Relaxed structures: amorphous Hf92Y8 oxynitride with 6% N

A learned potential made each cell by melting and quenching, and DFT then relaxed it at 0 K.

A cell of the glass, with its volume free (Hf32N4O61Y2), relaxed in r2SCAN+rVV10:
99
Lattice="10.6221 0 0 0 10.6221 0 0 0 10.6221" pbc="T T T"
O 6.38 3.107 0.246
Hf 3.866 6.277 0.227
O 10.156 8.336 0.209
Hf 0.687 1.107 0.295
O 0.232 5.762 0.34
Hf 8.357 2.179 0.637
O 7.487 9.469 0.871
Hf 2.781 9.295 1.024
Hf 5.327 1.619 1.206
Hf 6.356 7.874 1.2
O 5.581 5.849 1.324
O 9.563 0.744 1.435
O 8.508 4.05 1.371
Hf 1.474 4.62 1.477
O 8.098 6.576 1.46
O 1.405 2.618 1.564
O 3.937 0.308 1.8
Hf 9.951 7.139 1.808
O 7.061 1.124 1.903
O 4.082 2.993 1.911
O 4.313 8.176 1.872
O 1.486 0.04 1.984
N 3.023 5.73 2.174
O 1.562 8.158 2.474
Hf 8.108 10.193 2.831
Hf 2.669 1.623 2.896
O 0.082 5.438 2.898
O 9.706 8.751 2.927
O 6.871 8.454 3.131
Hf 4.505 4.543 3.304
O 6.375 3.714 3.396
Hf 8.368 4.319 3.374
Hf 3.258 7.452 3.466
Hf 0.743 9.74 3.768
O 8.393 2.33 3.886
O 2.493 3.692 3.866
O 4.977 6.429 4.064
O 3.104 9.41 4.202
O 9.603 0.062 4.348
O 1.292 1.202 4.346
O 6.907 0.225 4.37
O 4.125 1.507 4.426
O 8.013 5.935 4.417
O 9.838 3.916 4.844
Hf 0.862 5.102 4.807
Hf 6.669 7.329 4.83
Hf 6.688 2.269 5.056
O 2.417 6.473 5.094
Hf 10.002 1.841 5.215
O 4.643 4.007 5.352
O 8.281 8.407 5.535
O 0.944 8.769 5.504
Hf 4.195 10.322 5.651
Hf 3.079 2.799 5.832
O 5.626 8.867 5.804
O 10.459 6.325 5.979
O 7.016 3.959 6.149
O 1.334 3.704 6.198
Hf 7.456 10.142 6.27
O 5.728 0.93 6.474
N 8.266 1.558 6.485
Hf 9.968 8.257 6.624
O 3.085 1.041 6.849
O 0.413 1.113 6.938
O 6.655 6.468 6.937
Hf 2.429 7.434 6.899
Y 8.677 5.144 6.991
Hf 5.386 4.755 7.184
O 3.285 9.269 7.205
O 4.176 6.68 7.435
O 9.133 9.895 7.456
N 3.388 3.828 7.658
O 10.08 3.552 7.783
O 1.037 8.617 8.05
Hf 1.776 0.018 8.1
O 1.519 6.001 8.139
Hf 9.51 1.632 8.212
O 5.685 2.992 8.2
N 6.577 9.658 8.221
Hf 1.384 3.966 8.289
O 9.456 7.234 8.318
Hf 5.739 7.818 8.345
Hf 6.137 1.065 8.506
O 7.863 4.65 8.925
O 10.536 0.165 9.292
O 1.964 2.208 9.284
O 7.889 1.123 9.504
Hf 4.043 3.241 9.455
O 5.085 5.144 9.504
Hf 0.53 7.182 9.524
Y 8.535 9.247 9.559
O 7.089 7.225 9.834
O 4.708 1.241 9.904
O 4.788 8.024 10.138
O 2.252 10.399 10.082
O 10.02 2.535 10.167
O 2.599 4.596 10.308
O 2.296 7.601 10.506
Hf 7.135 5.12 10.614

A cell of the glass, with its volume free (Hf31N4O62Y4), relaxed in r2SCAN+rVV10:
101
Lattice="10.7883 0 0 0 10.7883 0 0 0 10.7883" pbc="T T T"
O 9.408 8.957 0.032
O 4.31 9.178 0.205
O 1.55 9.894 0.216
Hf 9.301 3.938 0.565
O 8.699 2.012 0.727
O 7.509 10.658 0.658
Hf 1.681 2.692 0.891
O 4.285 5.859 0.902
Hf 7.933 7.583 0.86
O 6.311 3.212 1.077
Hf 3.209 10.618 1.288
Hf 0.347 8.646 1.424
O 3.744 3.159 1.522
O 5.028 0.823 1.617
O 2.19 7.64 1.552
O 1.692 4.577 1.71
Hf 4.175 7.705 1.674
O 10.261 10.653 1.693
O 6.254 8.299 1.789
Hf 7.093 1.445 1.887
O 0.002 2.675 2.007
Hf 5.492 4.766 2.051
O 7.165 5.882 2.096
O 9.701 4.943 2.297
O 9.367 7.707 2.455
N 2.15 1.018 2.579
O 3.763 9.402 2.943
Hf 10.553 1.042 3.348
O 8.474 1.467 3.344
Hf 4 2.127 3.338
Hf 0.626 4.405 3.405
O 4.793 6.841 3.473
O 0.643 9.201 3.473
O 7.655 9.681 3.538
Hf 8.454 5.738 3.678
N 5.023 3.911 3.776
O 6.016 1.589 3.997
Hf 6.135 8.423 3.962
O 2.494 3.343 4.243
O 1.555 5.951 4.231
Hf 2.339 10.05 4.33
Hf 9.507 8.768 4.379
O 7.696 4.119 4.506
O 0.051 2.761 4.591
Y 3.557 5.406 4.731
O 7.714 7.359 4.699
O 10.008 5.286 4.878
Hf 7.361 0.297 4.959
O 9.504 10.723 4.981
O 0.98 0.497 5.109
O 3.483 1.029 5.165
Hf 6.128 3.281 5.445
N 5.714 9.83 5.366
Hf 1.758 2.214 5.84
O 10.434 8.031 5.845
Y 9.342 3.51 6.033
O 3.004 9.232 5.975
O 4.848 4.512 6.321
Y 0.706 6.199 6.329
O 8.037 1.669 6.394
O 2.981 6.352 6.598
O 8.111 9.62 6.706
Hf 4.54 10.717 6.737
O 1.599 4.02 6.833
O 5.562 1.734 6.854
Hf 9.531 0.232 7.177
O 10.583 2.047 7.23
O 7.409 3.992 7.168
O 5.082 7.654 7.215
Hf 3.099 8.005 7.728
O 2.207 1.66 7.828
O 10.126 4.778 7.768
Hf 6.921 8.3 7.812
Hf 4.781 5.565 8.012
O 8.85 7.316 8.162
O 1.189 7.485 8.159
O 5.887 10.02 8.265
Hf 7.025 2.275 8.362
O 6.598 6.245 8.387
O 3.268 9.967 8.375
Hf 0.839 3.296 8.572
Hf 8.32 5.31 8.636
N 10.67 10.172 8.687
O 8.404 0.815 8.846
O 5.334 3.855 9.048
Hf 10.373 8.159 9.083
Hf 1.744 0.209 9.195
O 3.537 6.605 9.214
O 8.224 3.51 9.557
O 5.811 1.343 9.765
O 2.569 3.656 9.9
O 7.003 8.412 9.909
O 0.462 1.671 10.125
O 0.16 4.228 10.337
Hf 5.945 10.102 10.299
Hf 4.541 2.728 10.479
Hf 9.475 0.313 10.616
O 3.07 1.225 10.556
O 8.494 5.868 10.637
O 0.295 7.193 10.715
Y 2.045 5.877 10.774

A cell of the glass, with its volume free (Hf32N4O61Y2), relaxed in r2SCAN+rVV10:
99
Lattice="10.6144 0 0 0 10.6144 0 0 0 10.6144" pbc="T T T"
O 7.568 8.226 0.14
O 8.5 2.817 0.266
O 0.092 5.216 0.266
O 7.617 0.313 0.543
O 5.035 1.24 0.465
O 2.254 0.224 0.619
O 8.15 5.599 0.63
O 4.779 9.293 0.73
O 0.232 2.28 0.817
O 5.694 6.667 0.925
Hf 1.649 6.366 0.964
O 10.411 10.189 1.17
Hf 2.29 2.363 1.501
Hf 9.505 4.127 1.493
O 2.343 8.195 1.597
O 3.523 5.741 1.729
O 9.695 7.552 1.662
Hf 5.467 4.55 1.802
Hf 6.011 10.524 1.778
Hf 9.134 1.009 1.898
Hf 7.585 7.104 1.98
Hf 4.253 7.761 2.09
O 6.631 3.093 2.476
Hf 1.472 9.898 2.475
O 3.882 3.464 2.635
O 1.325 3.751 2.578
O 6.072 8.584 2.895
O 9.308 2.698 2.962
O 9.279 5.427 3.028
O 5.043 0.917 3.131
O 6.598 5.698 3.144
O 1.307 6.183 3.109
O 7.619 0.413 3.175
O 2.2 1.061 3.154
O 10.287 0.294 3.541
O 3.458 9.345 3.47
Hf 10.281 7.232 3.586
Hf 2.865 4.922 3.654
O 3.868 6.781 3.907
O 8.221 7.653 3.902
O 1.034 8.636 4.031
Hf 6.445 2.031 4.176
Y 0.403 2.532 4.404
Hf 3.706 0.472 4.595
Hf 8.186 5.319 4.703
Hf 6.351 8.253 5.009
Hf 2.82 7.961 5.137
O 1.746 4.166 5.244
Hf 9.134 10.553 5.217
O 4.735 2.075 5.339
O 6.988 3.762 5.293
O 5.468 10.114 5.448
O 4.267 4.656 5.478
O 7.65 1.287 5.65
N 9.63 4.053 5.576
O 9.871 6.575 5.572
O 2.198 1.567 5.704
O 6.954 6.4 5.974
O 2.872 9.774 6.042
O 7.856 9.053 6.092
N 10.188 1.325 6.23
O 4.66 7.895 6.155
O 10.4 9.328 6.285
Hf 3.274 3.159 6.394
O 1.97 6.781 6.514
Hf 8.606 2.734 6.734
Hf 5.867 4.803 6.798
Hf 0.458 5.036 6.77
Hf 1.226 0.235 7.023
Hf 9.203 7.87 7.14
Hf 4.728 9.676 7.384
O 2.2 4.248 7.802
O 4.681 3.296 7.857
O 7.21 3.711 7.909
O 3.33 0.551 8.096
O 10.117 3.688 8.113
O 10.602 6.543 8.14
O 1.422 9.23 8.21
O 5.086 5.865 8.361
O 6.366 8.56 8.38
Hf 2.104 7.414 8.527
O 8.088 6.551 8.617
O 5.819 0.316 8.743
O 8.45 1.294 8.71
O 0.637 0.906 8.895
O 3.775 8.647 8.915
N 9.348 8.972 8.945
Hf 3.695 4.368 9.293
Hf 7.581 9.905 9.374
Hf 10.028 2.339 9.504
Hf 6.341 6.921 9.525
Y 6.543 2.381 9.622
O 2.797 6.053 9.893
Hf 0.393 9.672 9.9
Hf 3.851 0.025 10.023
Hf 9.515 6.88 10.103
N 0.862 7.73 10.228
O 2.822 2.991 10.36
O 5.431 4.126 10.471

A cell of the glass, with its volume free (Hf31N3O62Y3), relaxed in r2SCAN+rVV10:
99
Lattice="10.5925 0 0 0 10.5925 0 0 0 10.5925" pbc="T T T"
O 8.198 7.439 0.011
O 10.173 4.668 0.115
O 4.934 0.184 0.496
Hf 8.72 3.351 0.574
Hf 1.014 1.241 0.791
Hf 2.166 6.346 0.827
N 4.487 3.309 1.13
Hf 5.856 5.059 1.098
Hf 9.692 6.631 1.061
Hf 5.947 1.764 1.161
Hf 3.857 9.178 1.198
Hf 7.111 8.735 1.267
O 4.038 5.982 1.773
O 2.45 10.507 1.83
O 7.51 0.014 1.922
O 10.466 10.507 1.947
O 7.049 3.425 1.958
O 9.504 2.383 2.212
O 1.482 2.657 2.176
O 6.606 6.539 2.267
O 0.584 7.576 2.305
N 1.565 5.15 2.419
O 9.108 5.173 2.375
O 8.638 7.959 2.465
O 5.372 8.782 2.509
O 2.912 7.98 2.715
Hf 3.213 3.85 2.84
O 5.626 1.483 3.092
Hf 10.59 3.897 3.116
Hf 1.226 9.465 3.102
Hf 8.883 0.554 3.253
Hf 4.822 6.996 3.435
O 5.138 4.728 3.588
Hf 8.181 6.475 3.848
Hf 6.562 3.338 3.996
Hf 1.61 6.551 4.004
O 3.095 2.269 4.094
O 0.02 0.059 4.474
O 8.061 1.98 4.459
O 2.7 10.196 4.499
Hf 4.422 0.837 4.558
O 10.415 5.731 4.577
O 2.698 4.909 4.722
O 6.429 7.232 4.729
O 8.167 9.861 4.724
O 7.924 4.641 4.76
O 10.536 3.013 4.903
O 0.976 8.28 4.97
O 3.498 7.23 5.106
O 5.466 2.373 5.384
Y 1.484 1.54 5.47
O 8.864 7.559 5.471
O 5.088 9.628 5.531
Hf 6.884 8.807 5.917
Hf 9.984 9.325 5.968
Hf 8.835 2.897 6.163
Hf 3.119 9.057 6.215
O 3.596 1.001 6.523
Hf 3.226 5.501 6.614
Hf 9.949 6.047 6.635
O 7.049 3.532 7.027
O 1.383 10.014 7.007
O 1.251 5.468 7.122
O 9.322 1.311 7.175
O 8.351 9.528 7.204
O 5.159 6.019 7.314
Hf 5.355 2.321 7.387
O 1.283 2.229 7.484
O 9.598 4.242 7.451
O 3.676 3.758 7.572
O 2.903 7.385 7.596
O 10.3 7.833 7.555
O 6.624 0.791 7.893
O 8.176 6.374 7.875
O 6.234 8.417 7.988
O 3.811 9.568 8.228
Hf 2.475 0.948 8.4
Hf 6.669 5.043 8.461
Hf 8.441 8.218 8.748
Y 0.715 3.884 8.875
Hf 4.576 7.351 8.872
Hf 8.681 0.699 9.008
O 4.328 1.459 9.026
Y 1.259 8.598 8.985
O 5.791 3.324 9.101
Hf 5.54 10.244 9.133
O 9.851 9.683 9.314
Hf 3.869 3.646 9.755
O 2.387 5.063 9.934
N 5.071 5.647 9.866
O 7.439 9.805 9.906
O 1.717 10.508 9.944
O 2.147 2.429 9.961
O 10.041 1.978 10.064
O 0.512 7.07 10.33
O 7.522 1.841 10.401
O 7.503 4.805 10.38
O 3.001 7.949 10.399
O 5.425 8.446 10.484

A cell of the glass, with its volume free (Hf32N5O61Y3), relaxed in r2SCAN+rVV10:
101
Lattice="10.7349 0 0 0 10.7349 0 0 0 10.7349" pbc="T T T"
O 8.628 1.548 0.028
O 3.446 1.237 0.058
N 9.138 4.12 0.05
Hf 7.231 10.597 0.243
O 5.291 3.431 0.328
Hf 6.593 7.281 0.429
N 0.257 6.357 0.504
Hf 2.318 10.248 0.453
Hf 7.342 3.143 0.689
O 2.822 5.831 0.682
O 0.713 8.966 1.043
Hf 10.324 2.457 1.136
O 3.34 8.533 1.065
Hf 4.541 4.993 1.349
O 6.108 9.193 1.292
O 0.713 0.859 1.487
O 7.193 5.336 1.464
O 8.808 7.609 1.534
O 6.281 1.427 1.558
Hf 9.403 5.484 1.597
Hf 1.809 7.318 1.632
Hf 4.278 1.846 1.886
O 3.125 3.581 2.107
O 5.187 6.829 2.078
O 0.141 4.056 2.238
O 8.358 10.635 2.181
O 3.321 0.051 2.298
O 8.515 2.704 2.422
Hf 4.563 8.735 2.755
Hf 8.727 8.927 3.01
O 5.399 4.361 3.106
O 1.35 6.176 3.281
O 2.522 8.473 3.429
Y 1.25 0.167 3.539
O 7.006 8.065 3.496
O 8.682 5.653 3.563
Hf 6.623 5.996 3.605
Hf 1.714 4.057 3.72
Hf 7.994 1.262 3.756
O 4.441 1.886 3.936
O 10.451 9.189 4.046
O 1.299 2.222 4.115
O 5.115 9.817 4.355
O 4.964 7.219 4.607
O 9.72 1.052 4.726
Hf 1.158 7.654 4.717
O 7.968 10.048 4.701
Hf 5.289 3.408 5
O 3.367 4.217 5.089
O 6.799 4.669 5.133
O 6.776 1.865 5.241
O 10.24 6.773 5.403
Hf 6.553 8.793 5.47
Y 3.989 0.478 5.642
O 0.73 4.369 5.574
O 1.989 10.598 5.559
Hf 8.764 5.414 5.665
O 7.42 6.924 5.725
Hf 9.614 10.028 6.052
N 2.099 6.64 6.235
Y 10.661 2.428 6.272
Hf 4.062 7.107 6.361
O 0.503 8.771 6.464
O 8.765 3.602 6.603
O 5.832 10.538 6.81
Hf 2.414 4.544 6.912
O 3.508 8.981 6.946
O 8.313 8.86 6.996
O 5.17 2.895 7.088
O 0.13 0.328 7.305
O 1.862 2.662 7.321
O 5.702 8.006 7.265
O 8.514 0.736 7.398
O 4.247 5.445 7.439
Hf 0.289 6.916 7.411
Hf 6.694 1.516 7.506
N 9.251 6.025 7.714
Hf 1.806 9.881 7.742
O 3.424 0.626 7.925
Hf 7.529 7.273 8.064
O 6.855 5.353 8.155
O 1.177 5.364 8.441
Hf 4.905 9.629 8.498
O 10.04 2.652 8.585
Hf 8.729 4.213 8.638
Hf 5.291 4.355 8.889
O 0.531 8.325 8.887
Hf 9.777 0.708 9.067
O 7.011 3.026 9.137
Hf 2.469 2.007 9.156
O 6.133 0.447 9.292
O 3.236 3.905 9.259
O 1.131 0.365 9.522
O 3.111 9.399 9.452
O 6.281 8.489 9.563
O 8.274 6.977 9.98
N 8.889 9.822 10.061
Hf 1.406 4.885 10.342
O 5.337 5.902 10.301
O 1.095 2.936 10.528
Hf 9.992 8.167 10.471

A cell of the glass, with its volume free (Hf32N4O61Y2), relaxed in r2SCAN+rVV10:
99
Lattice="10.6906 0 0 0 10.6906 0 0 0 10.6906" pbc="T T T"
O 6.479 6.699 0.127
Hf 4.773 8.265 0.246
Hf 10.22 1.571 0.374
N 9.177 8.439 0.528
N 6.514 9.378 0.512
Hf 2.737 0.349 0.641
O 3.923 6.299 0.609
O 8.523 0.432 0.875
O 6.808 4.143 0.868
O 0.994 7.312 0.877
O 0.543 10.33 0.998
O 1.462 1.913 1.349
Hf 6.347 0.616 1.422
O 1.377 4.824 1.524
O 4.349 1.368 1.645
Hf 7.542 7.766 1.559
O 3.47 9.307 1.573
Hf 5.468 5.519 1.795
O 9.75 2.868 1.859
O 5.433 7.6 2.141
Hf 9.738 9.696 2.297
Hf 7.992 3.891 2.595
O 6.937 2.019 2.718
O 3.816 4.534 2.676
Hf 0.706 6.624 2.747
Hf 0.981 3.282 2.785
O 7.319 6.04 2.767
O 9.742 5.317 2.992
O 7.923 8.898 3.119
O 5.629 10.277 3.051
Hf 4.663 2.652 3.185
O 6.026 4.198 3.386
N 0.042 8.409 3.449
O 9.025 0.327 3.64
O 2.552 7.142 3.605
Hf 4.347 8.604 3.568
O 2.706 2.604 3.879
O 1.207 5.057 4.17
O 10.346 2.996 4.432
Hf 3.216 5.4 4.445
O 4.873 6.638 4.405
O 2.942 9.701 4.419
Hf 7.139 10.304 4.413
O 0.906 0.497 4.726
O 7.984 4.118 4.871
O 5.084 1.852 4.986
Hf 9.926 4.964 5.047
Hf 6.72 5.895 5
Hf 1.133 9.129 5.029
Hf 9.812 1.252 5.249
O 5.531 9.116 5.19
Y 3.071 0.927 5.474
O 8.687 6.547 5.523
O 7.691 1.238 5.595
O 5.423 4.56 5.942
O 0.521 7.327 6.012
O 7.822 9.191 5.985
Hf 6.569 2.826 6.163
O 2.819 4.964 6.412
O 10.203 9.939 6.405
Hf 9.355 8.094 6.758
O 10.639 4.814 6.917
N 6.357 6.787 6.902
O 1.912 9.811 6.915
O 3.129 7.359 7.01
O 10.092 1.94 7.141
Hf 6.158 8.885 7.12
O 2.164 1.701 7.229
O 4.461 10.266 7.305
Hf 4.524 5.825 7.438
O 7.883 3.304 7.621
Hf 1.369 6.261 7.613
Hf 0.634 0.462 7.903
O 5.429 2.488 7.855
Hf 3.131 8.989 8.271
O 10.49 7.609 8.43
O 7.987 8.265 8.431
O 6.757 10.459 8.424
Hf 9.853 3.6 8.454
Y 2.489 3.178 8.672
O 4.988 7.853 8.81
Hf 5.035 0.822 8.862
O 5.779 4.932 8.881
O 3.172 5.284 8.903
Hf 7.138 6.444 8.93
O 8.509 5.099 9.214
O 0.804 4.847 9.252
O 9.922 10.432 9.3
O 0.585 2.171 9.361
O 2.057 7.547 9.371
Hf 6.969 3.381 9.514
O 1.732 10.137 9.458
O 3.435 1.701 9.872
Hf 8.052 9.857 9.885
O 4.108 9.966 9.949
O 8.838 2.634 9.974
Hf 0.336 8.663 10.148
O 6.27 1.611 10.307
Hf 2.102 5.851 10.637
